Relaxed structures: Ni5Sb2 with Fe on 6 of 20 Ni sites and In on 3 of 8 Sb sites

The cell and atoms relaxed within their starting symmetry. The learned potential PET-MAD chose the sites of any additives.

The crystal (Fe6In3Ni14Sb5), relaxed in r2SCAN:
28
Lattice="7.09 0.092 -0.1724 -2.2212 6.6386 -0.0786 -0.7532 -1.0148 8.1841" pbc="T T T"
Ni 2.326 5.889 -0.07
Ni -0.28 4.992 -0.018
Sb 4.297 4.152 0.191
In 1.513 3.964 1.581
Ni 3.569 2.255 1.835
Ni -0.997 3.028 1.847
Ni 1.011 1.414 1.99
In 5.636 0.486 2.127
Ni -1.442 5.513 2.103
Ni 3.072 -0.203 2.152
Sb 4.535 3.899 3.618
Fe 0.116 4.409 3.834
Ni 2.39 5.403 3.771
Fe 2.065 2.93 4.035
Ni 4.094 1.302 4.128
Sb 1.664 0.339 4.239
Ni -0.46 2.029 4.177
Sb 5.853 0.227 5.616
Ni 1.067 5.919 5.849
Ni -1.439 5.101 5.859
Fe 3.095 4.311 5.978
Fe 5.003 2.756 6.094
Ni 2.736 1.753 6.235
Sb 0.589 3.288 6.304
Fe 4.368 0.631 7.815
Ni -0.46 1.487 7.923
Fe 4.086 5.71 7.917
In 1.718 -0.037 7.988
